Relaxed structures: Li(110) on Ta-ended Ta2N(0001) (ε-Fe2N structure)

The metal film is strained to fit the substrate, and the learned potential PET-MAD placed it. DFT then relaxed the substrate's upper half and the film's two nearest planes, with the rest of the film rigid.

The interface (44 Li, 24 N and 48 Ta atoms), relaxed in r2SCAN+rVV10:
116
Lattice="7.9184 4.5717 0 -5.2789 9.1434 0 0 0 29.1976" pbc="T T F"
N 2.64 1.524 5.5
N 0.001 3.048 5.5
N 5.28 3.048 5.5
N 0 6.095 5.5
N 5.279 6.095 5.5
N -2.639 7.62 5.5
N 2.64 7.62 5.5
N 2.64 10.667 5.5
Ta 0.903 1.564 6.427
Ta -1.736 3.007 6.427
Ta 3.543 3.007 6.427
Ta 0.834 4.572 6.427
Ta 6.113 4.572 6.427
Ta -1.736 6.136 6.427
Ta 3.543 6.136 6.427
Ta -4.375 7.578 6.427
Ta 0.904 7.578 6.427
Ta -1.805 9.143 6.427
Ta 3.474 9.143 6.427
Ta 0.903 10.707 6.427
N 0 0 7.675
N -2.639 4.571 7.675
N 2.64 4.571 7.675
N 0 9.143 7.675
Ta -0.879 1.523 8.859
Ta 1.76 3.049 8.859
Ta -0.881 4.572 8.859
Ta 4.398 4.572 8.859
Ta -3.519 6.095 8.859
Ta 1.76 6.095 8.859
Ta -0.879 7.62 8.859
Ta 4.399 7.62 8.859
Ta -3.52 9.143 8.859
Ta 1.759 9.143 8.859
Ta -0.879 10.667 8.859
Ta 1.76 12.192 8.859
N -0.004 3.052 10.113
N -0.001 6.095 10.124
N 5.276 6.095 10.113
N -2.634 7.619 10.115
N 2.635 7.617 10.115
N -2.63 10.67 10.113
N 2.637 10.669 10.113
N 0.001 12.188 10.118
Ta 0.881 1.513 11.338
Ta 3.53 9.142 11.35
Ta 3.516 3.053 11.367
Ta 0.884 4.567 11.367
Ta 6.17 4.577 11.353
Ta -1.769 6.089 11.37
Ta 3.508 6.077 11.357
Ta -4.401 7.628 11.351
Ta 0.879 7.627 11.374
Ta 6.151 7.629 11.358
Ta -1.741 9.145 11.362
Ta 0.877 10.663 11.369
N 0.013 0.015 12.573
N 2.638 4.573 12.616
N 0 9.135 12.608
N 5.259 9.141 12.607
Ta -0.87 1.651 13.708
Ta 1.811 2.928 13.738
Ta 4.499 4.646 13.734
Ta 1.609 6.131 13.746
Ta -0.965 7.532 13.74
Ta 4.28 7.547 13.723
Ta -3.419 9.145 13.72
Ta 4.284 10.718 13.749
Ta -0.835 4.534 13.751
Ta 1.836 9.137 13.783
Ta -0.815 10.756 13.779
Ta 1.723 12.182 13.757
Li -0.042 0.258 16.146
Li 0.295 8.341 16.227
Li 3.801 9.069 16.227
Li 0.853 3.515 16.308
Li 4.781 3.63 16.323
Li -1.084 5.689 16.314
Li 2.838 6.053 16.28
Li 5.806 6.959 16.253
Li -3.157 7.544 16.259
Li -2.241 10.37 16.263
Li 1.661 10.91 16.303
Li 1.565 0.905 18.83
Li 2.867 3.769 18.795
Li 6.234 4.614 18.801
Li -2.66 5.069 18.829
Li 0.722 5.907 18.784
Li -1.494 7.987 18.806
Li 1.984 8.752 18.795
Li -0.231 10.784 18.821
Li 3.112 11.702 18.808
Li -0.556 2.998 18.875
Li 4.127 6.701 18.898
Li -0.047 0.563 21.269
Li 1.153 3.473 21.269
Li 4.512 4.304 21.269
Li -1.007 5.551 21.269
Li 2.353 6.382 21.269
Li 5.712 7.213 21.269
Li -3.166 7.629 21.269
Li 0.193 8.46 21.269
Li 3.552 9.291 21.269
Li -1.966 10.538 21.269
Li 1.393 11.369 21.269
Li 1.633 0.979 23.726
Li -0.527 3.057 23.726
Li 2.833 3.888 23.726
Li 6.192 4.72 23.726
Li -2.686 5.135 23.726
Li 0.673 5.966 23.726
Li 4.032 6.798 23.726
Li -1.487 8.044 23.726
Li 1.873 8.876 23.726
Li -0.287 10.954 23.726
Li 3.073 11.785 23.726

The strained film alone (44 Li atoms), relaxed in r2SCAN+rVV10:
44
Lattice="7.9184 4.5717 0 -5.2789 9.1434 0 0 0 29.1976" pbc="T T F"
Li 0.025 0.327 16.425
Li 1.164 3.294 16.444
Li 4.604 4.015 16.447
Li -0.964 5.394 16.432
Li 2.507 6.18 16.435
Li 5.768 6.994 16.418
Li -3.092 7.44 16.423
Li 0.274 8.252 16.432
Li 3.643 9.097 16.443
Li -1.947 10.315 16.441
Li 1.46 11.091 16.421
Li -0.522 2.969 18.827
Li 2.866 3.791 18.823
Li 6.23 4.622 18.824
Li -2.656 5.05 18.834
Li 0.716 5.875 18.807
Li 4.089 6.701 18.842
Li -1.458 7.955 18.819
Li 1.925 8.771 18.824
Li -3.637 10.041 18.832
Li -0.251 10.841 18.821
Li 3.105 11.694 18.811
Li -0.047 0.563 21.269
Li 1.153 3.473 21.269
Li 4.512 4.304 21.269
Li -1.007 5.551 21.269
Li 2.353 6.382 21.269
Li 5.712 7.213 21.269
Li -3.166 7.629 21.269
Li 0.193 8.46 21.269
Li 3.552 9.291 21.269
Li -1.966 10.538 21.269
Li 1.393 11.369 21.269
Li 1.633 0.979 23.726
Li -0.527 3.057 23.726
Li 2.833 3.888 23.726
Li 6.192 4.72 23.726
Li -2.686 5.135 23.726
Li 0.673 5.966 23.726
Li 4.032 6.798 23.726
Li -1.487 8.044 23.726
Li 1.873 8.876 23.726
Li -0.287 10.954 23.726
Li 3.073 11.785 23.726

The substrate's slab alone (24 N and 48 Ta atoms), relaxed in r2SCAN+rVV10:
72
Lattice="7.9184 4.5717 0 -5.2789 9.1434 0 0 0 29.1976" pbc="T T F"
N 2.64 1.524 5.5
N 0.001 3.048 5.5
N 5.28 3.048 5.5
N 0 6.095 5.5
N 5.279 6.095 5.5
N -2.639 7.62 5.5
N 2.64 7.62 5.5
N 2.64 10.667 5.5
Ta 0.903 1.564 6.427
Ta -1.736 3.007 6.427
Ta 3.543 3.007 6.427
Ta 0.834 4.572 6.427
Ta 6.113 4.572 6.427
Ta -1.736 6.136 6.427
Ta 3.543 6.136 6.427
Ta -4.375 7.578 6.427
Ta 0.904 7.578 6.427
Ta -1.805 9.143 6.427
Ta 3.474 9.143 6.427
Ta 0.903 10.707 6.427
N 0 0 7.675
N -2.639 4.571 7.675
N 2.64 4.571 7.675
N 0 9.143 7.675
Ta -0.879 1.523 8.859
Ta 1.76 3.049 8.859
Ta -0.881 4.572 8.859
Ta 4.398 4.572 8.859
Ta -3.519 6.095 8.859
Ta 1.76 6.095 8.859
Ta -0.879 7.62 8.859
Ta 4.399 7.62 8.859
Ta -3.52 9.143 8.859
Ta 1.759 9.143 8.859
Ta -0.879 10.667 8.859
Ta 1.76 12.192 8.859
N 2.639 1.524 10.122
N 0 3.048 10.122
N 5.279 3.048 10.122
N 0 6.096 10.122
N 5.279 6.096 10.122
N -2.64 7.619 10.122
N 2.639 7.619 10.122
N 2.639 10.668 10.122
Ta 0.874 1.514 11.361
Ta -1.766 3.058 11.36
Ta 3.513 3.058 11.36
Ta 0.891 4.572 11.359
Ta 6.17 4.572 11.359
Ta -1.766 6.085 11.361
Ta 3.513 6.085 11.361
Ta -4.405 7.63 11.36
Ta 0.873 7.63 11.36
Ta -1.748 9.143 11.359
Ta 3.531 9.143 11.359
Ta 0.874 10.657 11.361
N 2.638 4.571 12.605
N 7.917 4.571 12.605
N -0.001 9.143 12.605
N 5.278 9.142 12.605
Ta 1.715 2.973 13.722
Ta -0.798 4.57 13.726
Ta 4.481 4.57 13.726
Ta 1.716 6.165 13.724
Ta 6.995 6.165 13.724
Ta -0.924 7.545 13.722
Ta 4.355 7.545 13.722
Ta -3.437 9.142 13.726
Ta 1.842 9.142 13.726
Ta -0.924 10.737 13.724
Ta 4.355 10.737 13.724
Ta 1.715 12.116 13.722

The strained film alone (44 Li atoms), relaxed in r2SCAN+rVV10:
44
Lattice="7.9184 4.5717 0 -5.2789 9.1434 0 0 0 29.1976" pbc="T T F"
Li -0.028 0.671 16.089
Li 1.172 3.58 16.089
Li 4.532 4.411 16.089
Li -0.987 5.658 16.089
Li 2.372 6.489 16.089
Li 5.731 7.321 16.089
Li -3.147 7.736 16.089
Li 0.212 8.567 16.089
Li 3.572 9.399 16.089
Li -1.947 10.646 16.089
Li 1.412 11.477 16.089
Li 1.654 1.081 18.473
Li -0.505 3.159 18.473
Li 2.854 3.99 18.473
Li 6.213 4.821 18.473
Li -2.665 5.237 18.473
Li 0.694 6.068 18.473
Li 4.054 6.899 18.473
Li -1.465 8.146 18.473
Li 1.894 8.977 18.473
Li -0.265 11.055 18.473
Li 3.094 11.887 18.473
Li -0.026 0.671 20.923
Li 1.174 3.581 20.923
Li 4.533 4.412 20.923
Li -0.986 5.659 20.923
Li 2.374 6.49 20.923
Li 5.733 7.321 20.923
Li -3.145 7.737 20.923
Li 0.214 8.568 20.923
Li 3.574 9.399 20.923
Li -1.945 10.646 20.923
Li 1.414 11.477 20.923
Li 1.654 1.087 23.38
Li -0.506 3.165 23.38
Li 2.854 3.996 23.38
Li 6.213 4.827 23.38
Li -2.665 5.243 23.38
Li 0.694 6.074 23.38
Li 4.053 6.905 23.38
Li -1.465 8.152 23.38
Li 1.894 8.983 23.38
Li -0.266 11.061 23.38
Li 3.094 11.893 23.38
